Relaxed structures from a DFT study of an O vacancy near the interface of amorphous HfO2 on amorphous InGaZnO4

They can include metastable forms and reference structures, such as a clean host or a free molecule. Learned potentials proposed many of the starting structures, and made any amorphous part.

A periodic cell (Ga40Hf80In40O319Zn40, charge +2), relaxed in HSE06:
519
Lattice="11 11 0 -11 11 0 0 0 26.3517" pbc="T T T"
O -3.082 12.145 0.024
O 6.03 8.421 0.1
O -4.966 8.452 0.074
O 7.86 12.031 0.051
In -9.294 9.347 0.229
O 4.21 5.785 0.353
In 1.696 9.379 0.356
O 4.351 16.764 0.44
O -5.825 11.137 0.452
O 5.153 11.108 0.49
O -7.575 8.321 0.644
Ga 0.897 4.368 0.733
O 3.412 8.312 0.718
Ga 0.828 15.367 0.694
In -1.495 2.174 0.858
In -1.404 13.136 0.944
O -0.646 16.634 0.866
O -0.596 5.55 0.974
Zn 5.226 13.05 1.012
Zn -5.799 13.097 0.971
O 0.264 7.986 1.133
O 0.154 19.008 1.106
Zn -4.122 7.39 1.491
O 7.641 9.766 1.504
O -3.413 9.869 1.51
Zn 6.98 7.532 1.594
O -3.849 16.449 1.63
O -3.857 5.365 1.735
O -2.199 7.418 1.713
In -6.139 9.604 1.8
In 4.862 9.587 1.842
O -10.254 10.319 1.837
In -1.369 9.618 1.877
O 0.701 10.333 1.941
In -9.124 12.057 1.917
In 1.865 12.079 1.949
In -1.305 20.58 1.865
O 0.825 2.896 2.018
O 1.835 5.414 2.026
O 0.703 13.85 1.968
O 1.81 16.386 1.961
Zn 7.278 11.59 2.052
Zn -3.767 11.665 2.057
Ga -2.039 5.499 2.237
O -7.36 13.165 2.198
O 3.63 13.189 2.208
Ga -2.034 16.526 2.204
In 3.598 17.646 2.189
In 3.612 6.612 2.253
O -2.231 18.454 2.324
O 6.596 13.395 2.392
O -4.413 13.458 2.353
Ga 0.61 17.789 2.437
Ga 0.632 6.804 2.497
O 9.264 11.869 2.622
O -1.795 14.688 2.633
O -1.767 3.664 2.673
O -5.651 7.763 2.744
O -1.756 11.879 2.672
O 5.342 7.753 2.776
O -7.794 10.455 2.805
O 3.212 10.483 2.81
Zn 2.908 3.768 2.925
Zn 2.93 14.829 2.88
Zn -4.819 15.25 2.885
Zn 6.152 15.176 2.968
O 1.956 18.843 3.079
O 1.963 7.86 3.173
O 4.477 4.897 3.442
O 5.853 10.849 3.397
O -5.163 10.874 3.403
O 4.475 15.924 3.469
O -0.652 6.042 3.629
Ga -9.362 9.632 3.559
Ga 1.698 9.657 3.599
O -0.551 16.942 3.622
Zn -6.777 11.951 3.707
Zn 4.258 11.975 3.705
In 0.077 3.884 3.794
In 0.079 14.877 3.792
O -0.899 9.275 3.916
Zn 8.145 13.446 3.858
Zn -2.862 13.478 3.862
O -0.715 20.31 3.915
O -9.78 11.614 4.09
O 1.212 11.605 4.131
O -3.32 6.047 4.504
O -3.359 16.992 4.523
In -1.891 18.604 4.513
O 1.951 4.082 4.603
In -0.822 11.366 4.616
In 10.193 11.381 4.588
O 1.972 15.024 4.569
In -5.25 7.217 4.722
In -1.901 7.62 4.677
In 5.796 7.203 4.752
Ga -4.172 10.4 4.844
Ga 6.842 10.391 4.849
O 3.687 6.855 4.932
O 3.648 17.87 4.928
O -3.752 8.66 4.973
O 7.284 8.661 4.972
O -4.24 14.281 5.04
O 6.758 14.329 5.008
O -0.787 2.652 5.196
O -2.835 11.679 5.245
O 8.17 11.697 5.22
O -0.803 13.645 5.185
O -8.947 9.444 5.413
O 2.084 9.456 5.446
O -7.277 12.726 5.395
O 3.746 12.709 5.402
In 3.626 4.859 5.549
In 3.604 15.872 5.532
Ga -3.741 4.861 5.875
Ga -3.755 15.823 5.893
Ga -8.014 8.041 6.133
Ga 3.011 8.029 6.127
In -8.988 11.617 6.088
In 2.025 11.629 6.113
Zn -5.583 13.161 6.076
Zn 5.428 13.183 6.079
O 5.627 5.63 6.302
O -5.361 5.665 6.268
O -5.036 11.093 6.332
O 5.979 11.096 6.325
O -0.045 10.725 6.503
O -1.097 18.497 6.458
O -0.049 21.747 6.489
O -1.083 7.519 6.569
O -6.262 8.482 6.715
O 4.758 8.48 6.715
Zn 0.41 8.796 6.838
Zn 0.364 19.795 6.76
Ga -0.363 3.045 6.948
Ga -0.375 14.047 6.938
Ga -3.275 11.975 7.097
Ga 7.735 11.975 7.089
O -2.685 4.898 7.389
O 1.833 7.422 7.377
O 0.065 15.759 7.421
O -2.68 15.892 7.393
O 1.803 18.43 7.375
O 0.061 4.756 7.455
Ga -6.134 10.148 7.474
Ga 4.879 10.151 7.469
O 3.3 15.524 7.548
O 0.995 1.913 7.603
O 3.294 4.512 7.562
Ga -1.249 6.072 7.643
O 0.991 12.917 7.6
Ga -1.246 17.086 7.581
Zn -5.463 6.977 7.726
Zn 5.541 6.968 7.736
O -7.878 10.703 7.696
O 3.136 10.707 7.716
O -4.536 13.246 7.71
O 6.476 13.252 7.697
O -1.81 2.168 7.769
O -1.811 13.164 7.766
Zn 1.744 5.602 8.095
O -2.558 10.591 8.077
O 8.451 10.585 8.059
Zn 1.738 16.609 8.083
In -0.62 11.38 8.436
In 10.384 11.378 8.434
O -3.825 7.284 8.691
O 7.171 7.288 8.701
O 0.579 20.525 8.828
In -3.21 3.452 8.927
O 0.595 9.528 8.853
In -3.21 14.459 8.925
O -5.263 10.403 9.042
O 5.751 10.411 9.032
Zn 2.021 2.252 9.166
Ga -8.641 9.986 9.249
Zn 2.016 13.255 9.169
Ga 4.198 4.531 9.258
O 4.495 6.434 9.261
In -3.454 9.192 9.27
In 7.547 9.198 9.266
Ga 2.379 9.993 9.275
Ga 4.196 15.529 9.251
O 4.502 17.43 9.257
O -0.767 17.651 9.329
O -0.767 6.653 9.37
Zn -5.504 12.387 9.455
Zn 5.493 12.377 9.462
O -7.073 13.681 9.547
O 3.926 13.68 9.541
O -7.381 8.893 10.001
O 3.628 8.902 10.044
O -4.902 15.483 10.002
O 6.098 15.476 9.996
O 2.39 5.383 10.113
Ga -0.117 8.323 10.081
O 2.394 16.386 10.102
Ga -0.115 19.313 10.054
O -8.859 11.457 10.273
O 2.145 11.469 10.284
O -3.829 12.957 10.285
O 7.166 12.951 10.29
O -0.913 11.901 10.396
O 10.079 11.896 10.396
In -4.685 6.59 10.542
Ga 3.149 18.126 10.543
O -2.031 3.956 10.631
In 6.316 6.601 10.553
Ga 3.148 7.122 10.551
O -1.741 9.016 10.601
O -2.017 14.956 10.618
O -1.735 20.008 10.59
Ga -1.403 5.678 10.816
Ga -1.393 16.68 10.787
O 1.349 2.741 10.952
O 1.345 13.749 10.951
O 1.381 7.888 11.065
O -4.529 8.765 11.087
O 6.483 8.775 11.094
Ga -6.099 9.83 11.093
Ga 4.909 9.819 11.144
O 1.378 18.884 11.058
O 5.017 11.647 11.306
O -5.976 11.655 11.298
In -2.679 11.677 11.368
In 8.319 11.672 11.378
Ga 1.696 4.395 11.636
O -2.853 6.43 11.629
Zn -10.364 11.594 11.551
Zn 0.639 11.608 11.556
In -7.624 12.834 11.565
In 3.376 12.84 11.57
Ga 1.698 15.405 11.628
O -2.839 17.427 11.619
Zn -4.204 14.369 11.695
Zn 6.795 14.366 11.7
O -0.019 5.185 11.912
O -6.459 6.714 11.87
O 4.539 6.719 11.867
O -0.015 16.191 11.902
O 3.477 3.901 12.163
O 3.479 14.906 12.152
In -1.148 3.229 12.485
In -2.442 8.44 12.535
In -1.134 14.235 12.471
In -2.42 19.44 12.527
O 0.295 9.945 12.563
O 0.281 20.937 12.567
O -6.774 9.393 12.772
O 4.265 9.4 12.84
Ga 4.464 5.21 12.878
Ga 1.039 8.313 12.946
O -3.062 13.168 12.894
O 7.928 13.158 12.907
Ga 4.466 16.203 12.887
Ga 1.041 19.308 12.941
O -2.909 10.505 13.007
O 8.087 10.499 13.019
O -0.237 1.549 13.193
O -0.228 12.555 13.197
O -4.809 15.527 13.162
O 6.189 15.518 13.169
O -0.627 7.476 13.334
O -8.374 12.002 13.305
O 2.636 12.016 13.322
O -0.619 18.469 13.342
O 2.001 6.692 13.421
O 2.005 17.683 13.43
Zn -5.478 8.25 13.48
O 1.147 3.906 13.6
Zn 5.565 8.289 13.573
O 1.154 14.906 13.596
Zn -3.255 5.8 13.748
Zn -3.236 16.799 13.732
O -3.772 7.64 13.859
O 7.259 7.636 13.858
Zn -0.735 10.707 13.94
O -1.629 4.597 14
Zn 10.266 10.705 13.954
O -1.615 15.598 13.998
Hf 0.205 5.724 14.112
Zn -7.746 10.307 14.116
Zn 3.244 10.325 14.146
Hf 0.224 16.724 14.12
Hf 1.419 2.102 14.447
Hf 1.423 13.116 14.461
Hf -3.573 11.957 14.619
Hf 7.426 11.954 14.637
O 4.255 5.502 14.708
O 1.843 8.845 14.739
O 4.256 16.491 14.716
O 1.845 19.835 14.729
O -5.335 13.242 15.063
O 5.664 13.239 15.084
Hf 2.987 7.13 15.227
Hf 2.994 18.123 15.243
O -6.272 8.178 15.32
O 4.733 8.166 15.395
O -2.036 10.867 15.385
O 8.962 10.873 15.402
Hf -5.324 15.222 15.383
Hf 5.667 15.221 15.412
O -10.343 11.291 15.519
O 0.662 11.296 15.524
O -3.663 5.187 15.722
O -4.906 10.801 15.703
O 6.087 10.802 15.741
O -2.558 13.339 15.719
O 8.441 13.342 15.734
O -3.653 16.189 15.709
O 1.625 5.704 15.784
O -8.12 13.593 15.818
O 2.879 13.601 15.848
O 1.653 16.662 15.81
O 0.115 2.758 15.946
O -0.824 6.007 15.901
O 0.094 13.761 15.939
O -0.788 17.003 15.911
O -7.659 10.711 16.026
O 3.327 10.728 16.062
Hf -1.816 4.25 16.213
Hf -1.785 15.247 16.187
Hf -6.476 12.224 16.49
Hf 4.529 12.238 16.52
Hf -0.995 1.138 16.586
Hf -1 12.128 16.565
Hf -9.664 9.714 16.69
Hf 1.329 9.735 16.714
Hf -5.128 8.996 16.756
Hf 5.847 9.024 16.827
O -3.44 8.034 16.98
O 7.512 8.005 16.967
O 2.438 7.861 17.124
O -0.193 8.257 17.129
O 2.427 18.837 17.119
O -0.176 19.252 17.137
O 5.383 15.237 17.347
O -5.608 15.255 17.322
Hf 1.77 3.319 17.445
Hf 0.576 6.392 17.407
Hf 0.628 17.402 17.432
Hf 1.786 14.334 17.479
O -0.108 4.339 17.615
O -0.074 15.332 17.624
O 10.47 10.594 17.848
O -5.868 7.373 17.908
O -0.497 10.594 17.855
O -2.647 4.605 18.005
O 5.115 7.373 18.034
O -5.138 12.413 18.004
O 5.842 12.433 18.043
O -2.639 15.603 17.968
Hf -4.184 17.075 18.115
Hf -4.203 6.079 18.174
Hf -1.924 8.719 18.187
O -7.514 13.232 18.219
Hf -1.936 19.741 18.151
O -1.619 2.004 18.321
O -8.716 10.238 18.329
O -1.622 12.996 18.293
O 3.476 13.241 18.261
O 2.105 5.142 18.434
O 2.281 10.226 18.378
O -5.855 9.878 18.5
O 5.073 9.869 18.538
O 2.143 16.122 18.538
O -2.981 10.391 18.6
O 7.96 10.374 18.574
O 1.048 1.993 18.677
O 1.063 12.981 18.703
Hf 3.465 8.383 18.963
Hf -7.418 8.472 18.99
Hf -5.746 14.139 19.085
O -2.806 7.117 19.225
Hf 5.223 14.188 19.154
O -2.842 18.142 19.192
Hf -1.071 3.823 19.335
Hf -1.104 14.81 19.296
O -0.368 17.075 19.322
O -0.312 6.063 19.361
O 1.499 7.845 19.546
Hf -1.314 11.459 19.629
Hf 9.693 11.454 19.648
O -5.114 5.243 19.718
Hf -4.66 11.211 19.738
Hf 6.308 11.223 19.735
Hf -8.441 11.81 19.654
Hf 2.582 11.832 19.661
O -5.027 16.185 19.7
O 1.699 18.744 19.658
O -0.996 19.848 19.983
O -1.019 8.796 20.07
O -4.133 13.392 20.12
O 6.841 13.474 20.156
Hf 1.569 5.84 20.265
O -6.431 12.213 20.342
O 4.548 12.251 20.378
Hf 1.437 16.757 20.363
O 3.487 6.706 20.47
O -2.262 4.776 20.616
O -6.71 7.571 20.647
O 3.125 9.718 20.599
O -7.985 9.89 20.594
O -10.463 11.126 20.565
O 0.536 11.12 20.597
O -2.297 15.761 20.57
O 0.625 4.08 20.732
O -6.816 14.742 20.706
O 0.484 15.024 20.732
O -1.23 2.242 20.78
O -1.293 13.227 20.755
O 4.169 14.82 20.794
O -2.837 11.149 20.944
O 8.119 11.188 20.913
Hf -1.692 17.707 20.906
Hf -1.64 6.701 20.965
Hf 0.816 9.118 21.033
Hf 0.836 20.101 21.002
O -4.98 9.908 21.444
O 5.978 9.917 21.416
O -8.702 12.937 21.381
O 2.278 12.938 21.4
Hf 4.859 5.559 21.502
Hf 4.699 16.71 21.597
Hf -3.474 3.534 21.707
Hf -3.377 14.426 21.656
O 0.218 18.022 21.73
O 0.436 6.892 21.825
O -3.088 7.798 21.844
O -3.065 18.847 21.831
Hf 0.442 2.329 21.886
Hf 0.398 13.264 21.885
O 2.581 16.933 21.987
Hf -6.801 9.211 22.238
O -4.45 5.199 22.3
Hf 4.203 9.305 22.342
Hf -6.856 13.273 22.257
Hf 4.128 13.343 22.331
O -4.353 16.104 22.307
Hf -3.075 9.733 22.375
Hf 7.916 9.792 22.373
O 5.142 7.383 22.636
O 2.091 8.755 22.62
O -0.855 9.447 22.636
O 2.099 19.689 22.593
O -0.939 20.574 22.566
O -6.95 11.225 22.825
O -4.825 13.449 22.846
O -1.952 5.77 22.911
O 4.04 11.242 22.883
O 6.161 13.412 22.865
O -1.975 16.74 22.865
O 4.001 4.385 23.039
O -5.889 7.39 23.081
O -2.209 13.858 23.202
O 4.162 15.279 23.217
O -2.33 2.997 23.281
O 0.602 0.877 23.449
Hf 1.537 17.969 23.436
O 0.404 3.469 23.538
O 0.574 11.848 23.468
O 0.444 14.427 23.522
Hf -3.757 17.755 23.487
Hf -3.746 6.72 23.563
Hf 1.288 7.279 23.725
O -2.491 11.119 23.983
O 8.492 11.145 23.99
O -3.694 8.757 24.126
O 7.168 8.794 24.06
O 3.246 13.114 24.319
O -7.705 13.178 24.256
Hf -1.302 15.454 24.289
Hf -1.318 4.473 24.409
Hf -0.623 10.459 24.398
Hf 10.393 10.454 24.352
O 2.901 6.477 24.468
O -7.013 9.288 24.477
O 4 9.266 24.516
Hf -3.65 13.027 24.532
O 6.094 11.337 24.594
O -4.881 11.368 24.574
Hf 7.302 13.002 24.578
O 0.099 17.048 24.608
O 2.957 17.348 24.685
O 5.773 5.944 24.798
O -0.012 6.136 24.805
O -5.143 5.845 24.893
Hf -6.88 11.262 24.855
Hf 4.11 11.265 24.928
O 0.608 19.671 24.879
Hf 1.196 2.093 25.007
O 0.627 8.761 24.979
Hf 1.192 13.091 25.012
Hf 3.963 4.381 25.061
Hf 3.989 15.391 25.182
O -2.569 17.444 25.239
O -2.604 6.212 25.307
Hf -6.433 7.444 25.307
Hf 4.5 7.448 25.43
O -2.85 14.728 25.426
O -2.733 3.542 25.685
O 5.552 14.097 25.745
O -5.501 14.185 25.72
O 9.281 9.281 25.844
Hf 7.267 10.027 25.76
Hf -3.749 10.075 25.782
Hf -0.874 18.31 25.834
O -0.221 0.838 25.907
O -0.239 3.357 25.945
O -1.716 9.315 25.938
O -0.32 14.353 25.915
O 2.255 3.763 25.957
O -0.183 11.814 25.95
O 2.224 14.724 25.997
Hf -1.09 7.28 26.128
O -8.63 11.426 26.082
Zn -4.146 4.804 26.24
O 2.374 11.396 26.167
Zn -4.184 15.92 26.151
